Relaxed structures from a DFT study of a Ti vacancy in a stack of amorphous HfO2 between TiN(001) electrodes with 5.2 more O per nm²

They can include metastable forms and reference structures, such as a clean host or a free molecule. Learned potentials proposed many of the starting structures, and made any amorphous part.

A periodic cell (Hf53N65O118Ti64), relaxed in r2SCAN:
300
Lattice="10.79 0 0 0 10.79 0 0.7237 -0.3621 28.615" pbc="T T T"
Ti 10.087 3.136 0.039
Ti 2.492 8.17 0.049
N 2.102 10.216 0.002
Ti 4.349 10.672 0.014
N 3.899 1.915 0.104
N 9.681 5.214 0.066
N 3.006 6.075 0.091
N 7.21 6.885 0.114
N 0.518 7.719 0.15
N 8.86 9.378 0.106
N 6.35 0.262 0.191
N 10.467 1.089 0.204
N 7.988 2.727 0.209
N 1.361 3.549 0.172
N 5.548 4.402 0.16
N 4.765 8.576 0.154
Ti 6.385 0.273 2.226
N 8.426 0.662 2.212
Ti 10.459 1.038 2.214
N 1.782 1.491 2.154
Ti 3.899 1.915 2.195
N 5.943 2.322 2.207
Ti 7.984 2.724 2.203
N 10.078 3.153 2.18
Ti 1.382 3.551 2.222
N 3.453 3.986 2.158
Ti 5.542 4.384 2.217
N 7.611 4.813 2.185
Ti 9.666 5.247 2.229
N 0.95 5.643 2.18
Ti 3.019 6.061 2.207
N 5.116 6.481 2.176
Ti 7.217 6.897 2.232
N 9.254 7.308 2.184
Ti 0.491 7.75 2.212
N 2.605 8.148 2.152
Ti 4.725 8.561 2.197
N 6.787 8.973 2.181
Ti 8.866 9.387 2.207
N 0.113 9.8 2.234
Ti 2.139 10.22 2.186
N 4.268 10.628 2.158
N 6.351 0.256 4.349
Ti 1.779 1.49 4.267
N 3.863 1.909 4.314
Ti 5.943 2.32 4.343
N 8.012 2.736 4.345
Ti 10.094 3.147 4.284
N 1.373 3.573 4.343
Ti 3.448 3.965 4.286
N 5.528 4.39 4.319
Ti 7.615 4.8 4.327
N 9.674 5.237 4.332
Ti 0.951 5.648 4.309
N 3.033 6.052 4.304
Ti 5.107 6.465 4.325
N 7.19 6.893 4.313
N 0.537 7.73 4.331
Ti 2.615 8.141 4.301
N 4.691 8.556 4.308
Ti 6.768 8.982 4.327
N 8.841 9.397 4.344
N 2.196 10.215 4.31
Ti 4.261 10.643 4.277
Ti 8.428 0.679 4.356
N 10.498 1.081 4.353
Ti 9.264 7.325 4.35
Ti 0.115 9.814 4.363
N 1.792 1.503 6.373
N 5.937 2.311 6.434
N 10.097 3.158 6.394
N 3.457 3.969 6.435
Ti 5.548 4.343 6.418
Ti 3.014 6.003 6.411
N 5.115 6.458 6.432
Ti 7.205 6.914 6.397
Ti 0.536 7.747 6.441
N 2.623 8.12 6.429
Ti 4.696 8.575 6.4
N 4.271 10.633 6.425
Ti 6.297 0.259 6.471
N 8.421 0.68 6.489
Ti 10.549 1.144 6.537
Ti 3.815 1.911 6.511
Ti 8.069 2.715 6.536
Ti 1.357 3.522 6.497
N 7.616 4.807 6.468
Ti 9.697 5.189 6.473
N 0.953 5.648 6.452
N 9.254 7.351 6.469
N 6.748 8.981 6.482
Ti 8.794 9.444 6.491
N 10.928 9.818 6.495
Ti 2.234 10.268 6.458
N 3.951 1.957 8.44
N 9.629 5.408 8.446
N 3.025 6.008 8.424
N 2.249 10.087 8.443
N 10.467 1.009 8.512
N 7.879 2.721 8.462
N 1.465 3.688 8.534
N 5.572 4.356 8.49
Ti 5.178 6.393 8.532
N 7.191 6.889 8.464
N 0.565 7.776 8.543
N 4.663 8.531 8.504
N 8.748 9.427 8.543
N 6.291 0.24 8.591
Ti 2.723 8.07 8.618
Ti 7.741 4.759 8.699
Ti 0.889 5.641 8.707
Ti 9.154 7.406 8.665
Ti 0.321 9.875 8.682
Ti 5.94 2.298 8.82
Ti 6.614 8.974 8.816
Ti 8.45 0.71 8.854
Ti 3.447 3.937 8.852
Ti 4.101 0.021 9.003
Ti 0.478 2.437 9.67
O 5.08 6.099 10.355
O 0.708 5.814 10.489
O 2.709 7.938 10.499
O 0.337 9.818 10.543
O 8.684 0.903 10.59
O 5.728 2.429 10.611
O 10.146 3.432 10.555
O 3.661 3.8 10.633
O 7.7 4.864 10.583
O 9.347 7.419 10.565
O 6.383 8.548 10.625
O 3.952 0.347 10.701
O 1.571 1.617 10.936
Hf 5.814 4.367 11.345
Hf 0.699 7.846 11.257
Hf 9.668 5.241 11.556
Hf 4.428 7.559 11.62
Hf 7.969 8.474 11.937
Hf 3.631 2.051 11.997
Hf 0.882 0.147 12.225
O 7.333 10.429 12.392
Hf 8.371 1.387 12.515
O 7.229 2.985 12.588
O 5.561 6.103 12.716
O 10.909 6.585 12.688
O 9.764 8.995 12.707
O 1.628 9.075 12.668
O 8.334 6.529 12.812
O 3.021 6.775 12.871
O 4.786 3.663 13.026
O 4.535 9.003 12.98
O 10.343 1.379 13.088
O 2.34 3.467 13.066
O 9.977 4.169 13.149
O 2.477 0.834 13.221
O 4.912 1.171 13.601
O 7.01 8.324 13.746
Hf 3.334 5.134 13.965
Hf 6.073 10.146 14.026
Hf 0.62 3.281 14.144
Hf 9.771 7.48 14.135
Hf 2.832 8.593 14.264
Hf 6.674 6.325 14.415
O 7.453 1.12 14.48
Hf 6.214 2.84 14.452
O 7.399 4.482 14.729
O 1.559 4.936 15.007
O 0.81 7.794 14.991
Hf 3.29 0.939 15.215
O 4.928 5.193 15.231
O 4.369 9.853 15.255
O 1.861 10.103 15.266
O 8.579 6.488 15.547
O 3.2 6.966 15.486
O 9.257 8.901 15.513
O 1.679 2.107 15.603
O 10.123 3.32 15.831
O 10.075 0.664 15.885
O 4.725 2.401 15.902
O 6.822 9.943 16.009
O 6.189 7.313 16.181
Hf 10.991 9.566 16.314
Hf 8.685 4.542 16.395
Hf 8.178 0.74 16.54
O 7.348 2.726 16.46
Hf 1.357 6.471 16.56
Hf 7.887 8.221 17.048
Hf 4.567 6.377 17.076
O 3.526 0.416 17.216
Hf 11.132 2.013 17.165
O 10.48 5.507 17.202
Hf 5.07 9.813 17.312
O 0.607 8.033 17.551
Hf 5.654 2.741 17.709
O 4.008 8.229 17.674
O 8.97 9.894 17.768
O 0.766 0.078 17.868
O 6.441 0.782 17.924
O 5.756 4.748 17.867
O 2.734 5.79 17.886
O 9.326 1.683 18.145
O 8.177 6.682 18.291
O 8.39 4.318 18.365
O 6.495 8.85 18.494
O 1.735 2.237 18.622
Hf 2.634 0.423 19.054
Hf 9.946 5.908 19.117
O 4.505 2.02 19.247
O 10.666 3.933 19.437
O 4.922 6.476 19.375
O 4.542 10.226 19.449
Hf 10.069 10.483 19.427
Hf 6.863 5.475 19.603
O 6.79 2.835 19.67
Hf 8.865 2.852 19.868
O 9.678 8.357 19.878
Hf 6.271 0.652 20.002
Hf 2.924 6.1 20.011
O 0.925 6.532 20.002
O 1.311 9.898 19.982
O 2.948 4.101 20.167
O 8.304 0.66 20.344
Hf 5.251 8.354 20.259
O 10.582 1.507 20.478
Hf 1.26 2.967 20.599
O 8.67 5.072 20.641
O 7.143 7.287 20.595
O 3.062 8.009 20.781
O 2.642 1.355 20.873
Hf 4.47 3.032 21.032
Hf 0.783 8.313 21.076
O 5.662 4.66 21.33
O 6.422 9.751 21.277
Hf 8.49 8.463 21.623
O 10.155 9.893 21.571
O 5.512 1.419 21.765
O 8.907 2.88 21.974
O 0.6 4.302 22.042
O 2.993 5.908 22.142
O 9.884 7.131 22.135
O 5.221 7.417 22.159
Hf 9.578 0.961 22.359
O 3.862 9.989 22.4
O 3.085 2.983 22.604
Hf 9.442 4.994 22.659
Hf 2.729 0.818 22.869
O 0.705 1.406 22.995
O 1.405 8.361 23.019
O 8.157 10.299 22.956
Hf 3.474 7.859 23.065
Hf 5.793 -0.184 23.174
Hf 5.869 5.614 23.164
O 7.734 5.984 23.201
Hf 2.02 4.732 23.467
O 4.234 1.121 24.242
O 6.411 3.756 24.225
O 10.904 5.736 24.185
O 6.835 1.105 24.396
O 9.3 3.886 24.411
O 3.952 4.534 24.405
O 6.595 9.175 24.441
O 9.446 1.183 24.524
O 1.859 -0.052 24.559
O 2.421 6.623 24.613
O 4.971 6.809 24.573
O 9.661 8.829 24.593
O 4.059 9.097 24.667
O 1.229 3.351 24.845
Hf 11.229 7.713 24.755
Hf 4.856 2.829 25.087
Hf 8.314 10.167 25.109
Hf 11.405 1.456 25.209
Hf 7.918 2.622 25.222
Hf 10.503 4.608 25.947
Hf 5.598 8.271 25.948
Hf 3.682 5.789 26.068
Hf 2.971 9.944 26.088
O 1.24 8.84 26.351
O 6.229 2.525 26.541
O 10.179 6.67 26.558
O 10.235 -0.199 26.718
O 8.079 0.998 26.733
O 2.271 1.054 26.726
O 8.483 4.211 26.72
O 1.698 5.253 26.744
O 7.521 8.815 26.721
O 10.639 2.672 26.789
O 4.035 3.784 26.75
O 5.701 6.253 26.789
O 3.6 7.815 26.803
O 4.963 10.15 26.778
Ti 11.364 9.556 28.024
Ti 9.137 0.394 28.201
Ti 6.731 1.91 28.207
Ti 10.014 6.883 28.36
Ti 8.29 4.438 28.505
Ti 7.545 8.616 28.545
Ti 2.46 1.149 28.573
Ti 4.194 3.583 28.591
Ti 1.686 5.246 28.579
Ti 5.889 6.122 28.583

A periodic cell (Hf53N65O118Ti64), relaxed in r2SCAN:
300
Lattice="10.79 0 0 0 10.79 0 0.7237 -0.3621 28.615" pbc="T T T"
Ti 10.089 3.117 0.032
Ti 2.492 8.153 0.041
Ti 4.35 10.656 0.007
N 3.896 1.9 0.094
N 5.548 4.39 0.148
N 9.685 5.201 0.053
N 3.009 6.06 0.079
N 7.211 6.87 0.103
N 0.521 7.703 0.143
N 4.768 8.562 0.137
N 8.863 9.361 0.099
N 6.351 0.244 0.182
N 10.467 1.073 0.198
N 7.991 2.711 0.198
N 1.363 3.534 0.163
N 1.782 1.473 2.142
N 3.454 3.969 2.145
N 2.609 8.13 2.143
N 4.271 10.612 2.145
Ti 6.389 0.259 2.209
N 8.428 0.641 2.199
Ti 10.466 1.018 2.208
Ti 3.9 1.896 2.187
N 5.944 2.304 2.183
Ti 7.989 2.702 2.194
N 10.083 3.135 2.167
Ti 1.377 3.532 2.211
Ti 5.545 4.368 2.191
N 7.612 4.799 2.156
Ti 9.671 5.236 2.213
N 0.954 5.627 2.172
Ti 3.023 6.043 2.194
N 5.119 6.463 2.16
Ti 7.219 6.88 2.209
N 9.258 7.292 2.171
Ti 0.499 7.735 2.206
Ti 4.724 8.546 2.185
N 6.79 8.955 2.169
Ti 8.872 9.367 2.198
N 0.116 9.781 2.226
Ti 2.14 10.202 2.177
N 6.355 0.238 4.33
Ti 8.431 0.648 4.347
N 10.5 1.06 4.338
Ti 1.78 1.476 4.256
N 3.864 1.892 4.298
Ti 5.947 2.304 4.322
N 8.015 2.715 4.317
Ti 10.092 3.135 4.277
N 1.373 3.555 4.33
Ti 3.444 3.955 4.273
N 5.53 4.371 4.297
Ti 7.618 4.785 4.281
N 9.678 5.222 4.316
Ti 0.956 5.63 4.306
N 3.037 6.034 4.291
Ti 5.114 6.447 4.305
N 7.191 6.876 4.303
Ti 9.266 7.304 4.339
N 0.541 7.708 4.327
Ti 2.621 8.115 4.294
N 4.697 8.536 4.291
Ti 6.773 8.968 4.311
N 8.846 9.372 4.332
N 2.202 10.196 4.297
Ti 4.271 10.62 4.263
Ti 0.118 9.786 4.365
N 1.794 1.486 6.358
N 5.945 2.292 6.418
Ti 8.069 2.73 6.444
N 10.094 3.143 6.389
N 3.442 3.946 6.399
Ti 5.586 4.331 6.417
N 7.61 4.786 6.378
N 0.961 5.63 6.448
Ti 3.035 5.971 6.395
N 5.12 6.433 6.418
Ti 7.207 6.849 6.415
Ti 0.551 7.722 6.438
N 2.636 8.102 6.419
Ti 4.714 8.561 6.379
N 6.751 8.973 6.445
Ti 2.251 10.252 6.427
N 4.283 10.615 6.4
Ti 6.305 0.247 6.453
N 8.427 0.648 6.461
Ti 10.549 1.111 6.486
Ti 3.812 1.896 6.452
Ti 1.34 3.506 6.478
Ti 9.655 5.183 6.456
N 9.256 7.327 6.479
Ti 8.786 9.408 6.469
N 10.94 9.792 6.493
N 3.953 1.935 8.42
N 7.931 2.573 8.425
N 5.437 4.315 8.42
N 9.701 5.421 8.433
N 3.03 5.988 8.419
N 7.154 7.004 8.431
N 2.279 10.084 8.437
N 10.488 0.986 8.503
N 1.445 3.639 8.54
Ti 5.212 6.299 8.514
N 4.682 8.513 8.482
N 8.742 9.399 8.543
N 6.281 0.225 8.578
N 0.623 7.763 8.564
Ti 2.77 8.065 8.573
Ti 0.372 9.828 8.64
Ti 5.953 2.306 8.737
Ti 0.971 5.662 8.703
Ti 9.065 7.383 8.665
Ti 3.457 3.859 8.849
Ti 6.573 8.969 8.803
Ti 8.48 0.623 8.86
Ti 4.098 0.061 9.022
Ti 8.571 4.13 9.264
Ti 0.466 2.374 9.603
O 9.938 3.51 10.364
O 5.08 6.046 10.351
O 5.921 2.489 10.513
O 0.716 5.794 10.51
O 2.788 7.941 10.485
O 0.37 9.797 10.527
O 8.743 0.87 10.61
O 3.687 3.694 10.64
O 9.358 7.479 10.574
O 3.925 0.453 10.72
O 7.76 4.912 10.72
O 6.354 8.539 10.654
O 1.424 1.624 10.955
Hf 0.81 7.856 11.173
Hf 5.815 4.352 11.349
Hf 4.506 7.557 11.609
Hf 9.711 5.407 11.702
Hf 7.976 8.561 11.918
Hf 3.553 2.057 12.075
Hf 0.749 0.1 12.261
O 7.213 10.47 12.354
Hf 8.315 1.369 12.53
O 7.213 2.984 12.629
O 5.644 6.14 12.7
O 10.927 6.74 12.702
O 1.626 9.083 12.663
O 8.389 6.622 12.838
O 9.716 9.22 12.754
O 3.055 6.774 12.863
O 4.773 3.69 13.024
O 4.534 8.999 12.998
O 10.274 1.427 13.13
O 2.312 3.495 13.089
O 10.034 4.191 13.14
O 2.342 0.875 13.25
O 4.831 1.195 13.629
O 7.053 8.378 13.755
Hf 3.303 5.157 13.993
Hf 6.041 10.158 14.046
Hf 0.613 3.238 14.185
Hf 9.756 7.638 14.156
Hf 2.831 8.597 14.256
Hf 6.693 6.365 14.423
O 7.405 1.117 14.491
Hf 6.2 2.882 14.481
O 7.414 4.522 14.738
O 1.537 4.943 15.03
O 0.789 7.832 15.014
Hf 3.258 0.949 15.242
O 4.937 5.21 15.218
O 4.347 9.864 15.264
O 1.853 10.112 15.272
O 8.602 6.555 15.541
O 3.183 6.965 15.477
O 9.247 8.994 15.558
O 1.667 2.129 15.666
O 10.074 0.714 15.922
O 4.71 2.419 15.921
O 10.111 3.364 15.857
O 6.799 9.952 16.03
O 6.187 7.329 16.185
Hf 8.683 4.597 16.417
Hf 11.003 9.615 16.356
O 7.336 2.747 16.455
Hf 8.168 0.752 16.553
Hf 1.34 6.494 16.573
Hf 4.561 6.385 17.076
Hf 7.875 8.246 17.078
O 3.512 0.422 17.229
Hf 11.104 2.069 17.232
O 10.467 5.544 17.229
Hf 5.056 9.822 17.326
O 0.622 8.072 17.568
Hf 5.65 2.749 17.724
O 3.994 8.234 17.656
O 8.946 9.918 17.808
O 0.747 0.116 17.904
O 6.438 0.796 17.938
O 5.749 4.759 17.865
O 2.727 5.8 17.88
O 9.293 1.7 18.164
O 8.162 6.678 18.284
O 8.382 4.324 18.375
O 6.48 8.854 18.506
O 1.745 2.248 18.648
Hf 2.621 0.423 19.07
Hf 9.93 5.916 19.149
O 4.502 2.022 19.257
O 10.663 3.921 19.428
O 4.915 6.487 19.371
O 4.532 10.227 19.454
Hf 10.052 10.485 19.458
Hf 6.846 5.47 19.611
O 6.777 2.86 19.684
Hf 8.854 2.862 19.887
O 9.666 8.336 19.889
Hf 6.26 0.658 20.017
Hf 2.919 6.101 20.011
O 0.923 6.53 19.998
O 1.297 9.898 19.997
O 2.945 4.104 20.158
Hf 5.241 8.358 20.279
O 8.291 0.679 20.367
O 10.574 1.51 20.487
Hf 1.264 2.963 20.625
O 7.137 7.285 20.6
O 8.66 5.069 20.651
O 3.057 8.01 20.781
O 2.637 1.346 20.879
Hf 4.461 3.04 21.037
Hf 0.777 8.304 21.084
O 5.651 4.67 21.337
O 6.415 9.757 21.283
O 10.131 9.882 21.578
Hf 8.484 8.437 21.653
O 5.5 1.426 21.772
O 8.899 2.883 21.99
O 0.585 4.312 22.039
O 2.979 5.909 22.137
O 9.898 7.115 22.132
O 5.215 7.417 22.163
Hf 9.563 0.961 22.369
O 3.857 9.986 22.397
O 3.038 2.99 22.575
Hf 9.44 4.991 22.674
Hf 2.72 0.808 22.872
O 0.696 1.398 22.993
O 1.401 8.358 23.023
O 8.143 10.301 22.967
Hf 3.467 7.854 23.07
Hf 5.784 -0.184 23.187
Hf 5.875 5.614 23.175
O 7.738 6.018 23.196
Hf 2.014 4.728 23.469
O 4.218 1.132 24.233
O 6.426 3.772 24.23
O 10.903 5.729 24.189
O 6.811 1.123 24.397
O 9.302 3.882 24.413
O 3.956 4.519 24.39
O 6.59 9.172 24.443
O 9.439 1.177 24.525
O 1.852 -0.066 24.556
O 2.42 6.614 24.61
O 4.964 6.805 24.569
O 9.651 8.813 24.578
O 4.06 9.097 24.662
O 1.226 3.341 24.839
Hf 11.225 7.704 24.764
Hf 4.877 2.822 25.087
Hf 8.315 10.155 25.114
Hf 11.404 1.447 25.21
Hf 7.926 2.619 25.232
Hf 10.505 4.601 25.954
Hf 5.596 8.262 25.953
Hf 3.684 5.775 26.062
Hf 2.967 9.933 26.088
O 1.239 8.828 26.349
O 6.239 2.526 26.547
O 10.182 6.665 26.553
O 10.232 -0.214 26.71
O 2.265 1.039 26.721
O 8.076 0.979 26.726
O 4.036 3.77 26.738
O 8.489 4.201 26.715
O 1.701 5.241 26.735
O 7.524 8.8 26.713
O 10.637 2.657 26.782
O 5.701 6.238 26.776
O 3.599 7.802 26.794
O 4.962 10.143 26.769
Ti 11.363 9.545 28.026
Ti 9.136 0.379 28.197
Ti 6.732 1.896 28.213
Ti 10.02 6.872 28.359
Ti 8.292 4.424 28.507
Ti 7.547 8.602 28.54
Ti 2.466 1.136 28.57
Ti 4.192 3.567 28.583
Ti 1.688 5.23 28.572
Ti 5.889 6.109 28.573
N 2.829 9.839 28.61

A periodic cell (Hf53N65O118Ti64), relaxed in r2SCAN:
300
Lattice="10.79 0 0 0 10.79 0 0.7237 -0.3621 28.615" pbc="T T T"
N 2.1 10.202 0.008
Ti 4.351 10.657 0.024
N 3.901 1.902 0.116
Ti 10.089 3.123 0.051
N 9.685 5.201 0.082
N 3.008 6.057 0.104
N 7.213 6.87 0.125
Ti 2.493 8.157 0.061
N 8.862 9.362 0.112
N 6.353 0.249 0.199
N 10.468 1.075 0.208
N 7.991 2.712 0.218
N 1.366 3.536 0.186
N 5.551 4.388 0.175
N 0.521 7.701 0.163
N 4.766 8.562 0.161
Ti 6.386 0.258 2.234
N 8.431 0.645 2.221
Ti 10.465 1.022 2.212
N 1.784 1.477 2.166
Ti 3.902 1.898 2.211
N 5.947 2.305 2.221
Ti 7.99 2.706 2.219
N 10.084 3.134 2.192
Ti 1.386 3.534 2.235
N 3.457 3.969 2.177
Ti 5.545 4.366 2.231
N 7.616 4.796 2.197
Ti 9.672 5.228 2.245
N 0.956 5.624 2.198
Ti 3.025 6.043 2.22
N 5.121 6.463 2.186
Ti 7.221 6.879 2.24
N 9.259 7.29 2.198
Ti 0.496 7.728 2.223
N 2.609 8.129 2.162
Ti 4.73 8.546 2.207
N 6.791 8.956 2.189
Ti 8.87 9.372 2.219
N 0.117 9.784 2.241
Ti 2.143 10.204 2.195
N 4.272 10.612 2.167
Ti 1.778 1.475 4.279
N 3.866 1.891 4.329
Ti 10.107 3.128 4.295
Ti 3.449 3.946 4.317
N 5.535 4.371 4.331
Ti 7.623 4.781 4.342
N 9.682 5.216 4.348
Ti 0.959 5.62 4.339
N 3.04 6.034 4.312
Ti 5.116 6.447 4.336
N 7.198 6.874 4.324
N 0.543 7.711 4.342
Ti 2.618 8.123 4.308
N 4.697 8.538 4.313
Ti 6.775 8.965 4.336
N 2.2 10.197 4.318
Ti 4.266 10.625 4.287
N 6.358 0.237 4.356
Ti 8.437 0.662 4.364
N 10.503 1.061 4.359
Ti 5.949 2.3 4.359
N 8.02 2.718 4.358
N 1.379 3.551 4.376
Ti 9.273 7.305 4.364
N 8.847 9.377 4.353
Ti 0.121 9.795 4.365
N 1.79 1.485 6.392
N 10.107 3.132 6.413
Ti 5.581 4.329 6.425
Ti 3.035 5.999 6.417
N 5.131 6.441 6.438
Ti 7.217 6.894 6.413
Ti 0.539 7.726 6.449
N 2.631 8.102 6.431
Ti 4.711 8.556 6.4
N 4.279 10.611 6.442
Ti 6.314 0.242 6.476
N 8.419 0.657 6.486
Ti 3.815 1.88 6.505
N 5.951 2.292 6.453
Ti 8.085 2.698 6.531
N 3.461 3.948 6.474
N 7.628 4.787 6.489
Ti 9.693 5.167 6.48
N 0.959 5.624 6.481
N 9.264 7.328 6.488
N 6.758 8.961 6.496
Ti 8.795 9.416 6.491
N 10.936 9.782 6.487
Ti 2.231 10.245 6.465
Ti 10.548 1.11 6.602
Ti 1.343 3.497 6.586
N 3.98 1.918 8.432
N 3.077 6.027 8.408
N 2.265 10.055 8.433
N 10.411 0.866 8.453
N 7.881 2.706 8.48
N 5.6 4.345 8.515
N 9.645 5.383 8.489
Ti 5.193 6.372 8.53
N 7.203 6.876 8.48
N 4.677 8.521 8.508
N 6.295 0.218 8.588
N 1.511 3.757 8.637
N 0.578 7.741 8.578
Ti 2.726 8.056 8.597
N 8.748 9.389 8.567
Ti 3.454 3.921 8.714
Ti 7.761 4.725 8.709
Ti 0.865 5.644 8.654
Ti 9.169 7.397 8.68
Ti 0.304 9.902 8.692
Ti 5.943 2.266 8.798
Ti 6.63 8.972 8.808
Ti 4.128 -0.044 8.916
Ti 8.525 0.738 8.863
O 5.058 6.077 10.367
O 0.821 5.665 10.532
O 2.727 7.95 10.496
O 8.684 0.957 10.613
O 5.638 2.425 10.634
O 3.494 3.746 10.573
O 7.698 4.837 10.615
O 9.391 7.384 10.594
O 6.378 8.537 10.637
O 0.342 9.839 10.565
O 4.049 0.188 10.67
Ti 1.308 3.534 10.755
O 1.774 1.702 10.96
O 10.362 3.47 10.997
Hf 0.753 7.876 11.268
Hf 5.796 4.376 11.355
Hf 9.618 5.308 11.649
Hf 4.46 7.613 11.579
Hf 3.798 1.873 11.815
Hf 7.979 8.501 11.941
Hf 0.925 0.264 12.159
O 7.362 10.455 12.404
Hf 8.37 1.43 12.512
O 7.168 3.012 12.583
O 1.632 9.18 12.648
O 1.923 3.819 12.671
O 5.5 6.078 12.722
O 10.919 6.617 12.677
O 9.75 8.982 12.742
O 8.289 6.561 12.817
O 2.995 6.862 12.843
O 4.616 3.629 13.002
O 4.533 9.03 12.975
O 10.37 1.465 13.071
O 2.515 0.971 13.211
O 9.818 4.385 13.404
O 4.968 1.145 13.557
O 6.974 8.335 13.722
Hf 3.295 5.202 13.895
Hf 6.084 10.164 14.031
Hf 0.518 3.345 14.122
Hf 9.759 7.473 14.149
Hf 2.836 8.634 14.242
Hf 6.172 2.847 14.446
Hf 6.63 6.347 14.42
O 7.459 1.159 14.483
O 7.326 4.498 14.739
O 1.609 4.914 15.003
O 0.806 7.816 14.97
Hf 3.279 0.969 15.2
O 4.872 5.221 15.202
O 4.364 9.883 15.247
O 1.853 10.146 15.236
O 1.673 2.167 15.546
O 8.52 6.506 15.547
O 3.186 7.001 15.457
O 9.252 8.892 15.52
O 10.07 0.67 15.867
O 4.713 2.405 15.889
O 10.105 3.321 15.859
O 6.822 9.962 16.006
O 6.156 7.345 16.176
Hf 10.991 9.58 16.292
Hf 8.661 4.556 16.37
Hf 8.175 0.762 16.539
O 7.332 2.741 16.459
Hf 1.358 6.494 16.546
Hf 7.87 8.235 17.048
Hf 11.145 2.014 17.14
Hf 4.546 6.39 17.061
O 3.509 0.433 17.208
O 10.462 5.55 17.165
Hf 5.053 9.824 17.305
O 0.635 8.06 17.534
Hf 5.646 2.757 17.71
O 3.985 8.243 17.658
O 5.748 4.767 17.846
O 8.96 9.908 17.761
O 0.762 0.082 17.852
O 6.43 0.796 17.915
O 2.721 5.805 17.874
O 9.337 1.693 18.136
O 8.396 4.337 18.343
O 8.162 6.699 18.292
O 6.478 8.866 18.49
O 1.727 2.242 18.613
Hf 2.622 0.425 19.047
Hf 9.939 5.913 19.098
O 4.501 2.034 19.245
O 10.667 3.95 19.427
O 4.91 6.49 19.368
O 4.529 10.235 19.442
Hf 10.061 10.495 19.419
O 6.793 2.856 19.642
Hf 6.855 5.488 19.592
Hf 8.866 2.866 19.855
O 9.668 8.369 19.869
Hf 6.264 0.663 19.992
Hf 2.913 6.112 20.005
O 0.915 6.546 19.988
O 1.296 9.906 19.976
O 2.942 4.112 20.146
O 8.296 0.677 20.333
Hf 5.24 8.365 20.263
O 10.577 1.52 20.475
Hf 1.259 2.975 20.595
O 8.662 5.08 20.628
O 7.13 7.297 20.591
O 3.052 8.019 20.78
O 2.635 1.353 20.866
Hf 4.455 3.045 21.03
Hf 0.771 8.319 21.075
O 5.655 4.665 21.326
O 6.417 9.764 21.269
Hf 8.483 8.467 21.618
O 10.14 9.902 21.566
O 5.514 1.437 21.752
O 8.902 2.892 21.964
O 0.59 4.309 22.034
O 2.982 5.911 22.135
O 9.881 7.138 22.124
O 5.213 7.423 22.16
Hf 9.57 0.971 22.358
O 3.865 9.993 22.405
O 3.049 2.993 22.574
Hf 9.438 4.994 22.653
Hf 2.719 0.818 22.866
O 0.696 1.397 22.997
O 1.398 8.363 23.019
O 8.144 10.309 22.96
Hf 3.466 7.86 23.069
Hf 5.797 -0.163 23.168
Hf 5.872 5.617 23.163
O 7.733 6 23.188
Hf 2.013 4.732 23.464
O 4.23 1.142 24.219
O 6.416 3.778 24.241
O 10.897 5.736 24.182
O 6.82 1.135 24.393
O 9.293 3.89 24.409
O 3.941 4.517 24.404
O 9.439 1.183 24.527
O 6.576 9.199 24.451
O 1.863 -0.051 24.565
O 2.417 6.615 24.613
O 4.971 6.8 24.575
O 9.65 8.822 24.594
O 4.038 9.084 24.676
O 1.218 3.347 24.839
Hf 11.224 7.71 24.759
Hf 4.872 2.826 25.095
Hf 8.31 10.165 25.114
Hf 11.403 1.45 25.217
Hf 7.923 2.626 25.235
Hf 10.504 4.602 25.948
Hf 5.59 8.265 25.953
Hf 3.68 5.777 26.069
Hf 2.962 9.933 26.101
O 1.234 8.828 26.356
O 6.237 2.527 26.556
O 10.183 6.66 26.565
O 10.232 -0.206 26.721
O 2.268 1.045 26.735
O 8.075 0.985 26.736
O 8.49 4.204 26.73
O 7.516 8.801 26.723
O 10.643 2.667 26.795
O 4.039 3.776 26.757
O 1.7 5.24 26.751
O 5.697 6.241 26.795
O 3.599 7.799 26.812
O 4.956 10.14 26.785
Ti 11.36 9.547 28.033
Ti 9.134 0.383 28.206
Ti 6.733 1.898 28.22
Ti 10.018 6.867 28.37
Ti 8.294 4.424 28.518
Ti 7.548 8.602 28.549
Ti 2.465 1.134 28.585
Ti 4.195 3.569 28.598
Ti 1.691 5.23 28.585
Ti 5.89 6.108 28.59
